Relaxed point defects in SiC (P63mc)

Each is one defect in a periodic cell, named by the atoms that it adds and removes. Nearby atoms may have rearranged, and its site needn't be the most stable one. Unless it was free, the lattice is the bulk crystal's, which may come from another functional.

Ta in place of one Si atom (C48Si47Ta, charge -1, atomic moments summing to 1.2 μB), relaxed in r2SCAN:
96
Lattice="0 0 10.0763 9.2329 5.3306 0 0 10.6612 0" pbc="T T T"
Si 1.577 2.701 0.003
Si 6.107 5.347 0.001
Si 1.548 7.943 0.004
Si 7.653 8.03 0.004
Si 3.129 10.676 0.003
Si 6.158 10.661 -0.001
Si 7.685 13.276 0.001
C 0 0 1.923
C 1.541 2.673 1.891
C 4.615 2.664 1.882
C 0 5.332 1.882
C 3.078 5.331 1.888
C 6.146 5.328 1.891
C 1.545 7.99 1.891
C 4.617 7.995 1.882
C 7.692 8.003 1.892
C 3.085 10.659 1.891
C 6.156 10.661 1.888
C 7.688 13.319 1.891
Si 3.075 1.775 2.513
Si 1.537 4.447 2.517
Si 4.612 4.438 2.516
Si 7.704 4.448 2.511
Si -0.001 7.109 2.513
Si 3.08 7.106 2.517
Si 6.156 7.106 2.513
Si 9.23 7.093 2.512
Si 1.525 9.778 2.511
Si 4.62 9.769 2.517
Si 7.694 9.776 2.517
Si 6.15 12.436 2.517
C 0 1.783 4.425
C 3.076 1.776 4.408
C 4.611 4.437 4.406
C 7.689 4.439 4.422
C 1.538 4.452 4.405
C -0.001 7.108 4.408
C 3.085 7.105 4.407
C 6.156 7.106 4.408
C 1.545 9.769 4.425
C 4.624 9.767 4.405
C 7.696 9.78 4.407
C 6.148 12.436 4.407
Si 1.538 2.676 5.028
Si 4.614 2.663 5.038
Si 0 5.334 5.038
Si 3.079 5.332 5.034
Si 6.149 5.327 5.03
Si 1.546 7.992 5.03
Si 4.62 7.994 5.038
Si 7.694 8.003 5.03
Si 3.087 10.654 5.028
Si 6.157 10.661 5.034
Si 7.688 13.323 5.029
Si 0.002 0.001 5.059
C 1.543 2.685 6.903
C 4.617 2.665 6.925
C 0 5.326 6.925
C 3.079 5.33 6.915
C 6.137 5.326 6.906
C 1.55 7.98 6.908
C 4.613 7.997 6.925
C 7.686 8.013 6.907
C 3.097 10.655 6.903
C 6.156 10.662 6.915
C 7.681 13.312 6.906
C 0.004 0.002 6.988
Si 1.594 0.92 7.545
Si 0.001 3.544 7.555
Si 3.083 3.561 7.556
Si 6.163 3.558 7.555
Si 1.543 6.209 7.555
Si 4.609 6.22 7.555
Si 7.645 6.245 7.551
Si 3.071 8.888 7.555
Si 6.15 8.893 7.555
Si 4.626 11.55 7.556
Si 7.692 11.541 7.555
Si 9.231 14.158 7.551
C 1.763 1.017 9.377
C 3.108 3.586 9.449
C 1.553 6.174 9.447
C 4.576 6.229 9.448
C 7.474 6.345 9.384
C -0.001 8.631 9.384
C 6.125 8.919 9.446
C 7.684 11.51 9.449
C 4.66 11.559 9.448
C 0 3.54 9.452
C 6.165 3.559 9.451
C 3.067 8.89 9.452
Ta 0.008 0.004 9.799
Si 4.623 2.669 10.068
Si -0.001 5.32 10.068
Si 3.079 5.333 10.075
Si 4.608 8 10.068

Ta in place of one Si atom (C48Si47Ta, charge -3, atomic moments summing to 1.6 μB), relaxed in r2SCAN:
96
Lattice="0 0 10.0763 9.2329 5.3306 0 0 10.6612 0" pbc="T T T"
Si 1.569 2.699 0.013
Si 3.085 5.337 0.005
Si 6.141 5.339 0.008
Si 1.55 7.956 0.01
Si 4.617 7.998 -0.001
Si 7.665 8.026 0.012
Si 3.124 10.67 0.013
Si 6.164 10.665 0.005
Si 7.693 13.312 0.009
C 1.545 2.676 1.9
C 4.615 2.665 1.888
C 0.003 5.333 1.888
C 3.079 5.332 1.893
C 6.147 5.331 1.897
C 1.547 7.989 1.899
C 4.621 7.997 1.889
C 7.693 8.005 1.9
C 3.092 10.66 1.899
C 6.158 10.663 1.893
C 7.691 13.319 1.898
C 0.012 10.665 1.976
Si 0.001 1.761 2.519
Si 3.073 1.774 2.521
Si 1.538 4.445 2.519
Si 4.612 4.442 2.52
Si 7.711 4.452 2.494
Si 3.082 7.105 2.52
Si 6.155 7.104 2.519
Si 1.528 9.779 2.52
Si 4.62 9.771 2.519
Si 7.694 9.778 2.521
Si 6.152 12.436 2.52
Si 9.229 12.44 2.519
C 3.067 1.771 4.415
C 1.53 4.45 4.41
C 4.602 4.433 4.411
C 7.682 4.435 4.422
C 3.081 7.099 4.411
C 6.152 7.102 4.415
C 9.227 7.116 4.433
C 1.543 9.763 4.433
C 4.619 9.762 4.41
C 7.688 9.78 4.412
C 6.139 12.431 4.411
C 9.226 12.438 4.415
Si 1.53 2.674 5.037
Si 4.607 2.66 5.046
Si 3.072 5.327 5.041
Si 6.148 5.319 5.036
Si 1.544 7.99 5.04
Si 4.617 7.991 5.045
Si 7.693 8.004 5.04
Si 3.081 10.649 5.037
Si 6.15 10.659 5.041
Si 9.229 10.664 5.046
Si 7.68 13.326 5.036
Si 9.228 5.328 5.058
C 1.539 2.685 6.91
C 4.612 2.663 6.93
C 3.074 5.329 6.924
C 6.131 5.323 6.912
C 1.548 7.981 6.913
C 4.614 7.994 6.93
C 7.686 8.012 6.913
C 3.095 10.652 6.91
C 6.152 10.66 6.923
C 9.229 10.66 6.931
C 7.674 13.311 6.912
C -0.001 -0.001 6.988
Si 1.592 0.919 7.544
Si 3.079 3.56 7.563
Si 6.156 3.555 7.556
Si 1.541 6.213 7.564
Si 4.609 6.22 7.569
Si 7.643 6.241 7.552
Si 3.072 8.884 7.558
Si 6.151 8.89 7.563
Si 9.231 8.879 7.558
Si 4.622 11.548 7.562
Si 7.692 11.544 7.569
Si 9.226 14.159 7.553
C 1.772 1.023 9.377
C 6.157 3.556 9.45
C 7.483 6.345 9.381
C 0.003 8.641 9.383
C 0.004 3.553 9.455
C 3.105 3.588 9.455
C 1.56 6.183 9.454
C 4.59 6.228 9.46
C 3.08 8.887 9.455
C 6.137 8.922 9.454
C 7.688 11.524 9.46
C 4.66 11.557 9.455
Ta 0.026 10.675 9.866
Si 4.621 2.669 10.072
Si 0.001 5.33 10.075

Ta in place of one Si atom (C48Si47Ta, charge -2, atomic moments summing to 1.4 μB), loosely relaxed in r2SCAN:
96
Lattice="0 0 10.0763 9.2329 5.3306 0 0 10.6612 0" pbc="T T T"
Si 1.562 2.697 0.007
Si 3.076 5.331 0
Si 6.133 5.332 0.002
Si 1.546 7.947 0.004
Si 7.656 8.025 0.003
Si 3.119 10.667 0.007
Si 6.155 10.66 0
Si 7.684 13.307 0.003
C 1.544 2.676 1.894
C 4.615 2.664 1.88
C 0.004 5.333 1.884
C 3.08 5.331 1.889
C 6.147 5.332 1.891
C 1.548 7.99 1.893
C 4.621 7.998 1.885
C 7.693 8.006 1.893
C 0.018 10.67 1.942
C 3.09 10.66 1.894
C 6.158 10.663 1.889
C 7.692 13.318 1.891
Si 0.004 1.759 2.51
Si 3.073 1.775 2.514
Si 1.54 4.446 2.512
Si 4.615 4.442 2.513
Si 7.716 4.455 2.475
Si 3.086 7.103 2.513
Si 6.156 7.104 2.512
Si 1.526 9.784 2.512
Si 4.621 9.772 2.512
Si 7.694 9.781 2.514
Si 6.155 12.437 2.512
Si 9.23 12.441 2.512
C 3.073 1.774 4.409
C 4.609 4.435 4.405
C 7.69 4.44 4.412
C 1.536 4.45 4.406
C 0.002 7.109 4.408
C 3.088 7.102 4.406
C 6.158 7.107 4.408
C 9.23 7.118 4.428
C 1.547 9.765 4.429
C 4.622 9.766 4.406
C 7.695 9.783 4.406
C 6.146 12.435 4.405
Si 1.536 2.674 5.031
Si 4.612 2.662 5.037
Si 0.001 5.336 5.04
Si 3.079 5.329 5.033
Si 6.153 5.324 5.023
Si 1.549 7.99 5.032
Si 4.622 7.993 5.04
Si 7.695 8.007 5.031
Si 3.085 10.654 5.032
Si 6.155 10.662 5.034
Si 7.688 13.327 5.023
Si 0.002 0.001 5.056
C 1.541 2.688 6.906
C 4.618 2.666 6.922
C 3.079 5.328 6.915
C 6.137 5.325 6.901
C 1.552 7.978 6.908
C 4.616 7.994 6.926
C 7.685 8.015 6.907
C 3.099 10.652 6.907
C 6.154 10.663 6.916
C 9.231 10.661 6.926
C 7.68 13.313 6.901
C 0.005 0.002 6.987
Si 1.594 0.92 7.548
Si 7.643 6.244 7.548
Si 9.23 14.157 7.548
Si 3.083 3.558 7.56
Si 6.163 3.557 7.554
Si 1.544 6.209 7.558
Si 4.61 6.216 7.562
Si 3.073 8.884 7.557
Si 6.15 8.893 7.558
Si 9.231 8.878 7.557
Si 7.689 11.545 7.562
Si 4.624 11.551 7.56
C 1.766 1.019 9.38
C 6.149 3.55 9.443
C 1.55 6.175 9.448
C 7.466 6.347 9.374
C 6.124 8.916 9.449
C 9.231 13.954 9.375
C 3.096 3.583 9.451
C 4.579 6.221 9.454
C 3.069 8.882 9.451
C 9.226 8.878 9.451
C 7.678 11.518 9.454
C 4.652 11.552 9.45
Ta 0.005 0.003 9.817
Si 4.615 2.665 10.063
Si 4.607 7.993 10.07
Si 9.225 10.656 10.069

Ta in place of one Si atom (C48Si47Ta, atomic moments summing to 0.6 μB), loosely relaxed in r2SCAN:
96
Lattice="0 0 10.0763 9.2329 5.3306 0 0 10.6612 0" pbc="T T T"
Si 1.569 2.688 0.006
Si 4.623 2.669 0.002
Si 0.004 5.326 0.002
Si 3.079 5.327 0.007
Si 6.102 5.34 0.011
Si 1.57 7.944 0.009
Si 4.614 8.003 0.002
Si 7.661 8.057 0.013
Si 3.119 10.673 0.005
Si 6.154 10.67 0.007
Si 7.686 13.287 0.01
C 1.541 2.669 1.893
C 4.617 2.667 1.889
C 0.001 5.332 1.889
C 3.077 5.331 1.893
C 6.146 5.33 1.898
C 1.545 7.994 1.896
C 4.618 7.997 1.889
C 7.694 8.006 1.899
C 3.081 10.661 1.892
C 6.155 10.663 1.893
C 7.691 13.321 1.896
C 9.215 5.328 1.972
Si 0.002 1.78 2.534
Si 3.078 1.777 2.519
Si 1.538 4.447 2.522
Si 4.609 4.441 2.526
Si 7.682 4.434 2.543
Si 0 7.107 2.522
Si 3.082 7.105 2.524
Si 6.153 7.109 2.524
Si 1.538 9.775 2.528
Si 4.619 9.771 2.522
Si 7.693 9.781 2.526
Si 6.149 12.435 2.524
C 3.077 1.777 4.413
C 1.537 4.448 4.411
C 4.61 4.439 4.415
C 7.681 4.436 4.443
C 3.084 7.105 4.413
C 6.155 7.108 4.417
C 9.23 7.115 4.435
C 1.54 9.77 4.43
C 4.621 9.769 4.411
C 7.694 9.78 4.415
C 6.148 12.436 4.414
C 9.231 12.439 4.416
Si 1.541 2.675 5.035
Si 4.615 2.665 5.041
Si 0 5.333 5.042
Si 3.077 5.331 5.038
Si 6.144 5.329 5.041
Si 1.546 7.989 5.033
Si 4.618 7.996 5.042
Si 7.691 8.006 5.038
Si 3.087 10.659 5.031
Si 6.155 10.662 5.038
Si 7.686 13.319 5.04
Si 9.229 5.331 5.054
C 1.545 2.682 6.914
C 4.62 2.667 6.929
C 0.002 5.331 6.929
C 3.08 5.331 6.923
C 6.141 5.329 6.922
C 1.554 7.983 6.913
C 4.618 7.998 6.93
C 7.69 8.014 6.918
C 3.098 10.657 6.91
C 6.159 10.664 6.922
C 7.687 13.316 6.92
C 0.003 0.001 6.986
Si 7.652 6.247 7.54
Si 0.006 8.832 7.539
Si 1.591 11.577 7.534
Si 0.004 3.553 7.557
Si 3.087 3.561 7.559
Si 6.161 3.556 7.559
Si 1.546 6.211 7.559
Si 4.609 6.223 7.562
Si 3.08 8.886 7.556
Si 6.152 8.895 7.561
Si 7.695 11.542 7.562
Si 4.629 11.553 7.558
C 7.507 6.344 9.401
C 0.024 8.681 9.396
C 1.698 11.634 9.39
C 0.005 3.548 9.455
C 3.102 3.572 9.453
C 6.17 3.563 9.456
C 1.555 6.183 9.453
C 4.583 6.229 9.457
C 3.079 8.89 9.454
C 6.133 8.921 9.455
C 7.69 11.522 9.457
C 4.646 11.562 9.452
Ta 9.182 5.326 9.932

Ta in place of one Si atom (C92Si91Ta, charge +1), relaxed in r2SCAN:
184
Lattice="1.5388 7.9959 10.0763 10.7717 7.9959 0 -9.2329 10.6612 0" pbc="T T T"
Si -1.563 2.717 0.005
Si 1.563 2.718 0.005
Si -3.081 5.346 0.004
Si -0.001 5.341 0.002
Si 3.081 5.347 0.004
Si 6.146 5.327 0.002
Si -4.609 7.994 0.003
Si -1.538 7.998 0.001
Si 1.534 7.998 0.001
Si 4.6 7.998 0.003
Si 7.638 7.99 0.005
Si -6.097 10.656 0.006
Si -3.062 10.655 0.003
Si 0.003 10.658 0.002
Si 3.078 10.659 0
Si 6.15 10.664 0.002
Si -4.61 13.329 0.004
Si -1.547 13.311 0.003
Si 1.539 13.315 0.002
Si 4.627 13.314 0.004
Si -0.033 15.944 0.006
Si 3.111 15.945 0.006
C 1.541 2.668 1.889
C 0 5.333 1.891
C 3.077 5.334 1.892
C -4.614 7.995 1.89
C -1.538 7.997 1.89
C 1.538 7.997 1.891
C 4.612 7.997 1.891
C 7.689 7.994 1.889
C -6.15 10.66 1.89
C -3.075 10.659 1.89
C 0.002 10.661 1.89
C 3.079 10.661 1.889
C 6.157 10.662 1.889
C 9.23 10.665 1.889
C -4.617 13.325 1.89
C -1.542 13.322 1.89
C 1.539 13.324 1.888
C 4.621 13.323 1.89
C 7.694 13.33 1.89
C -3.081 15.989 1.889
C -0.004 15.985 1.89
C 3.08 15.985 1.89
C 1.538 18.655 1.979
Si 1.54 4.449 2.523
Si -1.541 4.451 2.524
Si -3.075 7.109 2.523
Si 0.001 7.111 2.522
Si 3.074 7.11 2.522
Si 6.145 7.103 2.523
Si -4.606 9.769 2.526
Si -1.536 9.774 2.52
Si 1.54 9.774 2.52
Si 4.617 9.774 2.519
Si 7.689 9.775 2.525
Si 10.771 9.803 2.545
Si -6.151 12.439 2.526
Si -3.078 12.434 2.523
Si -0.001 12.437 2.519
Si 3.08 12.438 2.519
Si 6.158 12.438 2.523
Si -4.62 15.102 2.522
Si -1.548 15.095 2.524
Si 1.538 15.095 2.524
Si 4.625 15.096 2.525
Si -0.028 17.751 2.544
Si 3.105 17.751 2.545
C 1.539 4.442 4.415
C 0.001 7.109 4.42
C 3.076 7.109 4.42
C -4.615 9.772 4.416
C -1.539 9.774 4.413
C 1.539 9.772 4.418
C 4.618 9.774 4.412
C 7.694 9.771 4.416
C -6.156 12.436 4.417
C -3.079 12.436 4.415
C -0.002 12.44 4.412
C 3.078 12.44 4.411
C 6.156 12.438 4.416
C 9.23 12.439 4.415
C -4.617 15.101 4.414
C -1.542 15.101 4.415
C 1.538 15.102 4.415
C 4.617 15.102 4.416
C 7.693 15.104 4.415
C -3.079 17.767 4.413
C -0.007 17.763 4.425
C 3.084 17.763 4.426
C 1.538 20.441 4.427
Si -0.003 5.329 5.031
Si -1.543 7.997 5.031
Si 1.539 7.998 5.042
Si 4.619 7.997 5.03
Si -3.077 10.661 5.04
Si -0.001 10.666 5.029
Si 3.079 10.666 5.029
Si 6.154 10.663 5.039
Si 9.227 10.664 5.044
Si -4.615 13.325 5.04
Si -1.54 13.326 5.038
Si 1.538 13.325 5.037
Si 4.616 13.326 5.038
Si 7.692 13.328 5.039
Si -6.152 15.99 5.032
Si -3.079 15.99 5.037
Si -0.003 15.984 5.044
Si 3.078 15.984 5.044
Si 6.154 15.991 5.04
Si -1.544 18.657 5.043
Si 1.539 18.655 5.04
Si 4.621 18.656 5.046
Si 3.081 21.324 5.045
C -3.078 10.662 6.929
C -0.004 10.673 6.918
C 3.082 10.673 6.918
C 6.157 10.662 6.929
C -4.613 13.324 6.927
C -1.54 13.33 6.926
C 1.538 13.326 6.926
C 4.617 13.331 6.926
C 7.693 13.328 6.928
C 10.764 13.317 6.918
C -6.147 15.982 6.919
C -3.077 15.992 6.926
C -0.001 15.99 6.928
C 3.076 15.989 6.929
C 6.151 15.992 6.926
C 9.221 15.989 6.919
C -4.604 18.655 6.918
C -1.537 18.655 6.927
C 1.539 18.655 6.926
C 4.618 18.656 6.93
C -0.003 21.32 6.928
C 3.078 21.32 6.931
C 1.539 7.996 6.966
Si -0.036 8.905 7.519
Si 3.115 8.906 7.517
Si 1.539 11.554 7.549
Si -7.694 16.838 7.52
Si -1.546 11.559 7.556
Si 4.624 11.56 7.556
Si 7.695 11.551 7.561
Si -3.078 14.217 7.558
Si 0 14.216 7.558
Si 3.077 14.215 7.559
Si 6.154 14.218 7.559
Si 9.23 14.213 7.551
Si -4.612 16.879 7.551
Si -1.538 16.879 7.558
Si 1.538 16.878 7.559
Si 4.613 16.879 7.56
Si 7.682 16.882 7.556
Si -3.066 19.548 7.557
Si 0.002 19.542 7.559
Si 3.078 19.541 7.56
Si 6.154 19.544 7.561
Si 1.535 22.2 7.558
Si 4.621 22.2 7.558
C 3.208 8.96 9.403
C 1.539 11.552 9.449
C 9.231 14.213 9.45
C -4.615 16.88 9.45
C 10.643 16.954 9.405
C 3.077 24.727 9.406
C -1.554 11.573 9.452
C 4.633 11.573 9.453
C -3.079 14.219 9.453
C 0 14.218 9.453
C 3.076 14.217 9.454
C 6.155 14.222 9.454
C -1.539 16.878 9.453
C 1.538 16.881 9.453
C 4.609 16.88 9.454
C 7.668 16.883 9.453
C -3.049 19.547 9.453
C 0.005 19.539 9.453
C 3.079 19.541 9.453
C 6.157 19.542 9.454
C -1.538 22.211 9.454
C 1.527 22.185 9.453
C 4.629 22.185 9.453
Ta 1.541 7.997 10.021
